Relaxed structures from a DFT study of Tl on Ge's site at the coherent twin boundary on (111) in Ge (Fd-3m)

They can include metastable forms, forms that only their symmetry keeps from distorting, and reference structures, such as a clean host or a free molecule. Many lattices were held, and may come from another functional. Learned potentials proposed many of the starting structures, and made any amorphous part.

A periodic cell with the fault and a point defect at one site (239 Ge and 1 Tl atoms, charge -1), relaxed in r2SCAN:
240
Lattice="12.0491 -6.9566 0 0 13.9131 0 0 0 32.8123" pbc="T T T"
Ge 10.046 -3.486 -0.002
Ge 4.007 0 -0.001
Ge 2.004 3.47 -0.001
Ge 10.046 3.486 -0.002
Ge 8.042 6.956 -0.002
Ge 2.004 10.443 -0.002
Tl 0 0 2.448
Ge 6.035 -3.484 2.455
Ge 10.04 -3.439 2.465
Ge 4.051 -0.02 2.465
Ge 8.032 0 2.451
Ge 2.007 3.519 2.465
Ge 6.013 3.472 2.455
Ge 10.005 3.459 2.465
Ge 7.997 6.936 2.465
Ge 0 6.97 2.455
Ge 4.015 6.957 2.451
Ge 2.042 10.416 2.465
Ge 8.045 -4.645 3.262
Ge 2.109 -1.217 3.307
Ge 6.055 -1.167 3.263
Ge 10.034 -1.129 3.263
Ge 4.004 2.312 3.263
Ge 8.011 2.297 3.263
Ge 0 2.436 3.307
Ge 9.94 5.74 3.306
Ge 2.016 5.828 3.263
Ge 5.994 5.79 3.263
Ge -0.001 9.291 3.262
Ge 4.038 9.255 3.262
Ge 8.033 -4.639 5.722
Ge 12.047 -4.597 5.74
Ge 2.042 -1.18 5.739
Ge 6.026 -1.165 5.724
Ge 10.044 -1.154 5.723
Ge 4.012 2.317 5.722
Ge 8.025 2.32 5.723
Ge 12.047 2.322 5.721
Ge 2.003 5.803 5.724
Ge 6.02 5.791 5.723
Ge 10.004 5.777 5.739
Ge 4.021 9.276 5.723
Ge 10.046 -5.8 6.531
Ge 8.038 -2.317 6.544
Ge 2.002 1.156 6.532
Ge 6.022 1.155 6.544
Ge 10.036 1.164 6.544
Ge 4.01 4.639 6.544
Ge 2.011 8.121 6.544
Ge 6.025 8.112 6.544
Ge -0.001 11.601 6.532
Ge 4.033 -2.328 6.579
Ge 8.015 4.628 6.58
Ge -0.001 4.658 6.579
Ge 10.041 -5.796 9.013
Ge 4.031 -2.326 9.048
Ge 8.036 -2.318 9.024
Ge 2.008 1.16 9.014
Ge 6.022 1.158 9.024
Ge 10.039 1.164 9.024
Ge 4.013 4.638 9.024
Ge 8.017 4.63 9.048
Ge 0 4.655 9.048
Ge 2.01 8.12 9.024
Ge 6.027 8.114 9.024
Ge 0 11.595 9.013
Ge 8.035 -4.639 9.844
Ge 12.048 -4.635 9.841
Ge 2.009 -1.161 9.84
Ge 4.012 2.318 9.845
Ge 10.037 5.796 9.84
Ge -0.001 9.279 9.844
Ge 6.031 -1.158 9.857
Ge 10.035 -1.152 9.857
Ge 8.028 2.312 9.857
Ge 2.011 5.804 9.857
Ge 6.015 5.799 9.857
Ge 4.019 9.269 9.857
Ge 8.034 -4.637 12.3
Ge 2.008 -1.158 12.296
Ge 6.029 -1.156 12.309
Ge 10.038 -1.155 12.309
Ge 0.001 2.319 12.296
Ge 4.016 2.32 12.3
Ge 8.033 2.316 12.309
Ge 2.013 5.801 12.309
Ge 6.021 5.8 12.309
Ge 10.042 5.799 12.296
Ge 0.001 9.278 12.299
Ge 4.018 9.272 12.309
Ge 6.026 -3.478 13.12
Ge 10.042 -3.478 13.119
Ge 0 0.001 13.117
Ge 4.015 0 13.119
Ge 8.032 0.001 13.134
Ge 2.007 3.479 13.119
Ge 6.023 3.478 13.12
Ge 10.041 3.48 13.118
Ge 0 6.959 13.12
Ge 4.016 6.958 13.134
Ge 8.034 6.957 13.118
Ge 2.008 10.437 13.119
Ge 6.026 -3.477 15.577
Ge 10.042 -3.478 15.576
Ge 0.001 0.001 15.575
Ge 4.016 0.001 15.576
Ge 8.033 0.001 15.587
Ge 2.009 3.479 15.576
Ge 6.025 3.479 15.577
Ge 10.042 3.48 15.576
Ge 0.001 6.958 15.577
Ge 4.017 6.958 15.587
Ge 8.035 6.958 15.576
Ge 2.009 10.437 15.576
Ge 10.042 -5.796 16.396
Ge 4.016 -2.318 16.395
Ge 8.033 -2.32 16.398
Ge 2.008 1.16 16.396
Ge 6.023 1.161 16.398
Ge 10.042 1.162 16.398
Ge 0 4.639 16.395
Ge 4.016 4.637 16.398
Ge 8.033 4.639 16.395
Ge 2.007 8.118 16.398
Ge 6.027 8.117 16.398
Ge 0 11.595 16.396
Ge 10.042 -5.797 18.853
Ge 4.017 -2.318 18.853
Ge 8.034 -2.32 18.853
Ge 2.009 1.16 18.854
Ge 6.024 1.161 18.854
Ge 10.044 1.161 18.853
Ge 0.001 4.638 18.853
Ge 4.018 4.636 18.854
Ge 8.034 4.639 18.853
Ge 2.008 8.117 18.853
Ge 6.027 8.117 18.853
Ge 0.001 11.595 18.854
Ge 8.034 -4.638 19.674
Ge 2.008 -1.159 19.672
Ge 6.025 -1.159 19.669
Ge 10.041 -1.159 19.669
Ge 0 2.319 19.672
Ge 4.016 2.319 19.674
Ge 8.034 2.318 19.669
Ge 2.009 5.797 19.669
Ge 6.025 5.798 19.669
Ge 10.042 5.797 19.672
Ge 0.001 9.276 19.674
Ge 4.016 9.275 19.669
Ge 8.035 -4.637 22.128
Ge 2.01 -1.159 22.127
Ge 6.027 -1.158 22.123
Ge 10.042 -1.16 22.123
Ge 0.003 2.319 22.127
Ge 4.02 2.319 22.128
Ge 8.037 2.318 22.123
Ge 2.012 5.796 22.123
Ge 6.027 5.799 22.123
Ge 10.044 5.797 22.127
Ge 0.003 9.275 22.128
Ge 4.017 9.275 22.123
Ge 6.022 -3.476 22.943
Ge 10.042 -3.478 22.948
Ge 4.019 -0.001 22.949
Ge 8.034 0 22.949
Ge 2.01 3.479 22.949
Ge 6.03 3.48 22.942
Ge 10.042 3.477 22.948
Ge 0.002 6.952 22.943
Ge 4.018 6.956 22.949
Ge 8.034 6.956 22.948
Ge 2.011 10.434 22.949
Ge 0.002 0 22.952
Ge 6.018 -3.475 25.418
Ge 10.041 -3.479 25.426
Ge 0.001 -0.001 25.43
Ge 4.019 0 25.426
Ge 8.034 -0.001 25.428
Ge 2.011 3.478 25.426
Ge 6.033 3.482 25.417
Ge 10.043 3.476 25.426
Ge 0.002 6.947 25.418
Ge 4.018 6.956 25.428
Ge 8.033 6.957 25.426
Ge 2.009 10.433 25.426
Ge 8.025 -4.632 26.234
Ge 4.029 2.324 26.234
Ge 0.002 9.264 26.234
Ge 2.012 -1.161 26.251
Ge 6.026 -1.159 26.252
Ge 10.043 -1.161 26.251
Ge 0.002 2.321 26.251
Ge 8.036 2.319 26.251
Ge 2.011 5.796 26.252
Ge 6.028 5.798 26.251
Ge 10.041 5.796 26.25
Ge 4.018 9.275 26.252
Ge 8.019 -4.63 28.682
Ge 2.007 -1.16 28.706
Ge 6.024 -1.159 28.709
Ge 10.041 -1.162 28.709
Ge 0 2.316 28.706
Ge 4.03 2.326 28.682
Ge 8.035 2.318 28.709
Ge 2.009 5.794 28.709
Ge 6.026 5.798 28.709
Ge 10.043 5.797 28.705
Ge 0 9.258 28.682
Ge 4.015 9.275 28.709
Ge 10.019 -5.785 29.498
Ge 4.016 -2.318 29.528
Ge 8.032 -2.32 29.526
Ge 2.032 1.172 29.498
Ge 6.026 1.162 29.526
Ge 10.044 1.157 29.526
Ge 0.001 4.635 29.529
Ge 4.02 4.636 29.526
Ge 8.035 4.638 29.528
Ge 2.008 8.114 29.526
Ge 6.025 8.118 29.526
Ge 0.001 11.567 29.498
Ge 10.036 -5.795 31.943
Ge 2.011 1.161 31.943
Ge 0 11.589 31.943
Ge 4.016 -2.319 31.99
Ge 8.039 -2.323 31.988
Ge 6.017 1.156 31.988
Ge 10.041 1.167 31.988
Ge 0 4.638 31.99
Ge 4.009 4.633 31.988
Ge 8.032 4.637 31.989
Ge 2.008 8.123 31.988
Ge 6.031 8.112 31.988
Ge 0 0 32.673
Ge 6.028 -3.48 32.805
Ge 8.033 0 32.802
Ge 6.022 3.477 32.806
Ge 0.001 6.96 32.805
Ge 4.017 6.956 32.802

A periodic cell with the fault and a point defect at one site (239 Ge and 1 Tl atoms, charge -1), relaxed in r2SCAN:
240
Lattice="12.0491 -6.9566 0 0 13.9131 0 0 0 32.8123" pbc="T T T"
Ge 6.021 -3.477 2.445
Ge 10.044 -3.487 2.441
Ge 4.007 0 2.441
Ge 2.003 3.47 2.441
Ge 6.026 3.479 2.445
Ge 10.045 3.486 2.441
Ge -0.001 6.954 2.445
Ge 8.041 6.957 2.441
Ge 2.002 10.442 2.441
Ge 8.032 0 2.45
Ge 4.016 6.956 2.45
Ge -0.001 0 2.576
Ge 8.032 -4.637 3.261
Ge 2.012 -1.161 3.306
Ge 6.018 -1.156 3.262
Ge 10.041 -1.167 3.263
Ge 0 2.323 3.306
Ge 4.016 2.319 3.261
Ge 8.038 2.323 3.263
Ge 2.008 5.79 3.262
Ge 6.031 5.8 3.263
Ge 10.037 5.795 3.306
Ge 0 9.275 3.261
Ge 4.01 9.28 3.262
Ge 8.033 -4.639 5.72
Ge 12.048 -4.612 5.749
Ge 2.03 -1.173 5.749
Ge 6.023 -1.162 5.722
Ge 10.042 -1.158 5.722
Ge 4.013 2.318 5.72
Ge 8.029 2.32 5.722
Ge 12.048 2.321 5.72
Ge 2.004 5.798 5.722
Ge 6.023 5.794 5.722
Ge 10.017 5.784 5.749
Ge 4.017 9.276 5.722
Ge 10.042 -5.798 6.546
Ge 8.035 -2.318 6.542
Ge 2.006 1.159 6.546
Ge 6.023 1.157 6.542
Ge 10.039 1.162 6.542
Ge 4.013 4.638 6.542
Ge 2.009 8.118 6.542
Ge 6.025 8.114 6.542
Ge -0.001 11.596 6.546
Ge 4.03 -2.327 6.57
Ge 8.018 4.63 6.57
Ge -0.001 4.654 6.57
Ge 10.039 -5.795 9.024
Ge 4.025 -2.323 9.041
Ge 8.033 -2.318 9.023
Ge 2.01 1.161 9.024
Ge 6.024 1.159 9.023
Ge 10.04 1.161 9.023
Ge -0.001 4.648 9.041
Ge 4.015 4.638 9.023
Ge 8.024 4.633 9.041
Ge 2.008 8.117 9.023
Ge 6.025 8.116 9.023
Ge 0 11.593 9.024
Ge 8.031 -4.637 9.847
Ge 12.048 -4.636 9.846
Ge 2.008 -1.16 9.846
Ge 4.016 2.319 9.847
Ge 12.048 2.318 9.847
Ge 10.038 5.796 9.846
Ge 6.028 -1.158 9.853
Ge 10.036 -1.156 9.853
Ge 8.03 2.314 9.853
Ge 2.011 5.801 9.853
Ge 6.018 5.799 9.853
Ge 4.016 9.27 9.853
Ge 8.032 -4.636 12.302
Ge 2.009 -1.159 12.3
Ge 6.028 -1.157 12.306
Ge 10.039 -1.157 12.306
Ge 0 2.32 12.3
Ge 4.018 2.32 12.302
Ge 8.033 2.316 12.306
Ge 2.012 5.799 12.306
Ge 6.022 5.8 12.306
Ge 10.042 5.798 12.3
Ge 0.001 9.275 12.302
Ge 4.017 9.273 12.306
Ge 6.024 -3.478 13.121
Ge 10.041 -3.478 13.12
Ge 0 0 13.12
Ge 4.016 0 13.12
Ge 8.033 0 13.129
Ge 2.008 3.478 13.12
Ge 6.025 3.479 13.12
Ge 10.041 3.479 13.12
Ge 0 6.956 13.12
Ge 4.016 6.957 13.129
Ge 8.033 6.957 13.12
Ge 2.008 10.435 13.12
Ge 6.025 -3.477 15.577
Ge 10.042 -3.478 15.577
Ge 0.001 0.001 15.577
Ge 4.017 0.001 15.577
Ge 8.034 0.001 15.584
Ge 2.009 3.478 15.577
Ge 6.026 3.479 15.577
Ge 10.042 3.479 15.577
Ge 0.001 6.956 15.577
Ge 4.017 6.957 15.584
Ge 8.034 6.957 15.577
Ge 2.009 10.436 15.577
Ge 10.041 -5.797 16.397
Ge 4.016 -2.318 16.397
Ge 8.033 -2.32 16.397
Ge 2.008 1.16 16.397
Ge 6.024 1.161 16.397
Ge 10.042 1.16 16.397
Ge 0 4.637 16.397
Ge 4.017 4.637 16.397
Ge 8.033 4.638 16.397
Ge 2.007 8.117 16.397
Ge 6.026 8.117 16.397
Ge 0 11.594 16.397
Ge 10.042 -5.797 18.854
Ge 4.017 -2.318 18.854
Ge 8.033 -2.32 18.853
Ge 2.01 1.16 18.855
Ge 6.025 1.161 18.853
Ge 10.044 1.159 18.853
Ge 0.001 4.637 18.854
Ge 4.018 4.637 18.853
Ge 8.035 4.638 18.854
Ge 2.008 8.116 18.853
Ge 6.026 8.118 18.853
Ge 0.001 11.594 18.855
Ge 8.033 -4.638 19.675
Ge 2.008 -1.159 19.674
Ge 6.025 -1.158 19.67
Ge 10.04 -1.161 19.67
Ge 0 2.318 19.673
Ge 4.017 2.319 19.675
Ge 8.035 2.318 19.669
Ge 2.01 5.796 19.67
Ge 6.025 5.799 19.669
Ge 10.042 5.797 19.673
Ge 0.001 9.275 19.675
Ge 4.015 9.274 19.67
Ge 8.033 -4.637 22.129
Ge 2.009 -1.158 22.128
Ge 6.026 -1.156 22.123
Ge 10.041 -1.162 22.123
Ge 0.002 2.318 22.128
Ge 4.02 2.32 22.129
Ge 8.038 2.318 22.123
Ge 2.013 5.795 22.123
Ge 6.027 5.801 22.122
Ge 10.044 5.798 22.128
Ge 0.002 9.274 22.129
Ge 4.015 9.275 22.123
Ge 6.02 -3.475 22.94
Ge 8.034 0 22.949
Ge 6.032 3.482 22.94
Ge 10.042 3.479 22.95
Ge 0.001 6.949 22.94
Ge 4.018 6.956 22.949
Ge 8.034 6.956 22.95
Ge 10.043 -3.479 22.95
Ge 0.001 0 22.955
Ge 4.017 -0.001 22.95
Ge 2.009 3.478 22.95
Ge 2.009 10.435 22.95
Ge 6.013 -3.472 25.414
Ge 10.041 -3.481 25.428
Ge 0.001 0 25.435
Ge 4.016 0.002 25.428
Ge 8.034 0 25.429
Ge 2.01 3.475 25.428
Ge 6.038 3.485 25.414
Ge 10.044 3.478 25.428
Ge 0.001 6.942 25.414
Ge 4.017 6.956 25.429
Ge 8.035 6.958 25.428
Ge 2.007 10.435 25.428
Ge 8.018 -4.628 26.228
Ge 4.035 2.328 26.228
Ge 0.002 9.257 26.229
Ge 2.01 -1.159 26.26
Ge 6.024 -1.157 26.251
Ge 10.042 -1.163 26.251
Ge 0.002 2.319 26.26
Ge 8.038 2.32 26.25
Ge 2.011 5.794 26.251
Ge 6.029 5.8 26.25
Ge 10.043 5.797 26.26
Ge 4.015 9.277 26.25
Ge 8.016 -4.629 28.674
Ge 2.003 -1.157 28.719
Ge 6.022 -1.156 28.708
Ge 10.039 -1.164 28.708
Ge 0 2.312 28.719
Ge 4.033 2.328 28.674
Ge 8.037 2.318 28.708
Ge 2.01 5.793 28.708
Ge 6.027 5.8 28.708
Ge 10.046 5.8 28.718
Ge 0 9.255 28.674
Ge 4.012 9.275 28.708
Ge 10.007 -5.778 29.507
Ge 4.014 -2.317 29.527
Ge 8.028 -2.319 29.524
Ge 2.043 1.179 29.507
Ge 6.028 1.164 29.524
Ge 10.044 1.154 29.524
Ge 0.001 4.634 29.527
Ge 4.023 4.637 29.524
Ge 8.036 4.639 29.527
Ge 2.006 8.111 29.524
Ge 6.022 8.121 29.524
Ge 0 11.554 29.507
Ge 2.109 1.217 31.942
Ge 9.939 8.174 31.942
Ge -0.001 11.476 31.942
Ge 4.003 -2.312 31.989
Ge 8.011 -2.298 31.987
Ge 10.032 1.129 31.987
Ge 6.054 1.167 31.987
Ge 0 4.622 31.989
Ge 8.045 4.645 31.989
Ge 4.038 4.659 31.987
Ge 2.015 8.086 31.987
Ge 5.994 8.123 31.987
Ge 6.014 -3.472 32.796
Ge 10.007 -3.459 32.786
Tl 0 0 32.801
Ge 4.051 0.02 32.787
Ge 8.033 0 32.801
Ge 10.041 3.437 32.787
Ge 2.043 3.498 32.787
Ge 6.036 3.485 32.795
Ge 0 6.944 32.796
Ge 4.016 6.957 32.801
Ge 7.998 6.977 32.787
Ge 2.008 10.395 32.787
